Relaxed structures: RbRaF6

A uniaxial stress strained RbRaF6 along [001]. Positive strain is tensile. Indices refer to the conventional cell of the ordered crystal (Pm-3). The atoms and the rest of the lattice relaxed, so that the only stress is the imposed one.

RbRaF6 (Pm-3), relaxed in vdW-DF-cx (VASP):
{"group": "Pm-3", "cell": {"a": 5.196}, "sites": [["F", "6f", 0, 0.5, 0.3025], ["Ra", "1b", 0.5, 0.5, 0.5], ["Rb", "1a", 0, 0, 0]]}

RbRaF6 (Pm-3), relaxed in HSE06 (our DFT code):
{"group": "Pm-3", "cell": {"a": 5.25}, "sites": [["F", "6f", 0, 0.5, 0.3096], ["Ra", "1b", 0.5, 0.5, 0.5], ["Rb", "1a", 0, 0, 0]]}

RbRaF6 (Pm-3), -2% uniaxial strain along [001], relaxed in r2SCAN (our DFT code):
{"group": "Pmmm", "cell": {"a": 5.09, "b": 5.219, "c": 5.241}, "sites": [["F", "2j", 0.3017, 0, 0.5], ["F", "2o", 0.5, 0.31, 0], ["F", "2r", 0, 0.5, 0.2945], ["Ra", "1h", 0.5, 0.5, 0.5], ["Rb", "1a", 0, 0, 0]]}

RbRaF6 (Pm-3), -2% uniaxial strain along [001], relaxed in PBEsol (our DFT code):
{"group": "Pmmm", "cell": {"a": 5.07, "b": 5.199, "c": 5.213}, "sites": [["F", "2j", 0.3037, 0, 0.5], ["F", "2o", 0.5, 0.3101, 0], ["F", "2r", 0, 0.5, 0.2996], ["Ra", "1h", 0.5, 0.5, 0.5], ["Rb", "1a", 0, 0, 0]]}

RbRaF6 (Pm-3), -2% uniaxial strain along [001], relaxed in r2SCAN+SOC (our DFT code):
{"group": "Pmmm", "cell": {"a": 5.077, "b": 5.202, "c": 5.242}, "sites": [["F", "2j", 0.2992, 0, 0.5], ["F", "2o", 0.5, 0.3106, 0], ["F", "2r", 0, 0.5, 0.2918], ["Ra", "1h", 0.5, 0.5, 0.5], ["Rb", "1a", 0, 0, 0]]}

RbRaF6 (Pm-3), -1% uniaxial strain along [001], relaxed in r2SCAN (our DFT code):
{"group": "Pmmm", "cell": {"a": 5.142, "b": 5.209, "c": 5.215}, "sites": [["F", "2j", 0.3029, 0, 0.5], ["F", "2o", 0.5, 0.3064, 0], ["F", "2r", 0, 0.5, 0.2993], ["Ra", "1h", 0.5, 0.5, 0.5], ["Rb", "1a", 0, 0, 0]]}

RbRaF6 (Pm-3), -1% uniaxial strain along [001], relaxed in PBEsol (our DFT code):
{"group": "Pmmm", "cell": {"a": 5.122, "b": 5.188, "c": 5.191}, "sites": [["F", "2j", 0.3049, 0, 0.5], ["F", "2o", 0.5, 0.3076, 0], ["F", "2r", 0, 0.5, 0.3028], ["Ra", "1h", 0.5, 0.5, 0.5], ["Rb", "1a", 0, 0, 0]]}

RbRaF6 (Pm-3), -1% uniaxial strain along [001], relaxed in r2SCAN+SOC (our DFT code):
{"group": "Pmmm", "cell": {"a": 5.129, "b": 5.196, "c": 5.207}, "sites": [["F", "2j", 0.3013, 0, 0.5], ["F", "2o", 0.5, 0.3057, 0], ["F", "2r", 0, 0.5, 0.2971], ["Ra", "1h", 0.5, 0.5, 0.5], ["Rb", "1a", 0, 0, 0]]}

RbRaF6 (Pm-3), +1% uniaxial strain along [001], relaxed in r2SCAN (our DFT code):
{"group": "Pmmm", "cell": {"a": 5.173, "b": 5.177, "c": 5.246}, "sites": [["F", "2j", 0.3008, 0, 0.5], ["F", "2o", 0.5, 0.307, 0], ["F", "2r", 0, 0.5, 0.3028], ["Ra", "1h", 0.5, 0.5, 0.5], ["Rb", "1a", 0, 0, 0]]}

RbRaF6 (Pm-3), +1% uniaxial strain along [001], relaxed in PBEsol (our DFT code):
{"group": "Pmmm", "cell": {"a": 5.156, "b": 5.158, "c": 5.226}, "sites": [["F", "2j", 0.3037, 0, 0.5], ["F", "2o", 0.5, 0.3081, 0], ["F", "2r", 0, 0.5, 0.3058], ["Ra", "1h", 0.5, 0.5, 0.5], ["Rb", "1a", 0, 0, 0]]}

RbRaF6 (Pm-3), +1% uniaxial strain along [001], relaxed in r2SCAN+SOC (our DFT code):
{"group": "Pmmm", "cell": {"a": 5.155, "b": 5.164, "c": 5.232}, "sites": [["F", "2j", 0.2988, 0, 0.5], ["F", "2o", 0.5, 0.3062, 0], ["F", "2r", 0, 0.5, 0.3006], ["Ra", "1h", 0.5, 0.5, 0.5], ["Rb", "1a", 0, 0, 0]]}

RbRaF6 (Pm-3), +2% uniaxial strain along [001], relaxed in r2SCAN (our DFT code):
{"group": "Pmmm", "cell": {"a": 5.148, "b": 5.165, "c": 5.298}, "sites": [["F", "2j", 0.2986, 0, 0.5], ["F", "2o", 0.5, 0.3108, 0], ["F", "2r", 0, 0.5, 0.3012], ["Ra", "1h", 0.5, 0.5, 0.5], ["Rb", "1a", 0, 0, 0]]}

RbRaF6 (Pm-3), +2% uniaxial strain along [001], relaxed in PBEsol (our DFT code):
{"group": "Pmmm", "cell": {"a": 5.137, "b": 5.145, "c": 5.277}, "sites": [["F", "2j", 0.3021, 0, 0.5], ["F", "2o", 0.5, 0.3104, 0], ["F", "2r", 0, 0.5, 0.3058], ["Ra", "1h", 0.5, 0.5, 0.5], ["Rb", "1a", 0, 0, 0]]}

RbRaF6 (Pm-3), +2% uniaxial strain along [001], relaxed in vdW-DF-cx (VASP):
{"group": "Pmmm", "cell": {"a": 5.16, "b": 5.171, "c": 5.3}, "sites": [["F", "2j", 0.2991, 0, 0.5], ["F", "2o", 0.5, 0.3073, 0], ["F", "2r", 0, 0.5, 0.3028], ["Ra", "1h", 0.5, 0.5, 0.5], ["Rb", "1a", 0, 0, 0]]}

RbRaF6 (Pm-3), +2% uniaxial strain along [001], relaxed in r2SCAN+SOC (our DFT code):
{"group": "Pmmm", "cell": {"a": 5.095, "b": 5.164, "c": 5.284}, "sites": [["F", "2j", 0.296, 0, 0.5], ["F", "2o", 0.5, 0.3124, 0], ["F", "2r", 0, 0.5, 0.294], ["Ra", "1h", 0.5, 0.5, 0.5], ["Rb", "1a", 0, 0, 0]]}

RbRaF6 (Pm-3), +2% uniaxial strain along [001], other dimensions held, relaxed in r2SCAN (our DFT code):
{"group": "Pmmm", "cell": {"a": 5.194, "b": 5.194, "c": 5.298}, "sites": [["F", "2j", 0.3014, 0, 0.5], ["F", "2o", 0.5, 0.3096, 0], ["F", "2r", 0, 0.5, 0.3044], ["Ra", "1h", 0.5, 0.5, 0.5], ["Rb", "1a", 0, 0, 0]]}

RbRaF6 (Pm-3), +2% uniaxial strain along [001], other dimensions held, relaxed in PBEsol (our DFT code):
{"group": "Pmmm", "cell": {"a": 5.174, "b": 5.174, "c": 5.277}, "sites": [["F", "2j", 0.3044, 0, 0.5], ["F", "2o", 0.5, 0.3102, 0], ["F", "2r", 0, 0.5, 0.3076], ["Ra", "1h", 0.5, 0.5, 0.5], ["Rb", "1a", 0, 0, 0]]}

RbRaF6 (Pm-3), +2% uniaxial strain along [001], other dimensions held, relaxed in r2SCAN+SOC (our DFT code):
{"group": "Pmmm", "cell": {"a": 5.181, "b": 5.181, "c": 5.284}, "sites": [["F", "2j", 0.2996, 0, 0.5], ["F", "2o", 0.5, 0.309, 0], ["F", "2r", 0, 0.5, 0.3028], ["Ra", "1h", 0.5, 0.5, 0.5], ["Rb", "1a", 0, 0, 0]]}

RbRaF6 (Pm-3), +2% uniaxial strain along [001], other dimensions held, relaxed in HSE06 (our DFT code) (doubtful: this method may have relaxed the cell to another structure than the given one):
{"group": "Pmmm", "cell": {"a": 5.252, "b": 5.252, "c": 5.357}, "sites": [["F", "2j", 0.2821, 0, 0.5], ["F", "2o", 0.5, 0.3685, 0], ["F", "2r", 0, 0.5, 0.2479], ["Ra", "1h", 0.5, 0.5, 0.5], ["Rb", "1a", 0, 0, 0]]}
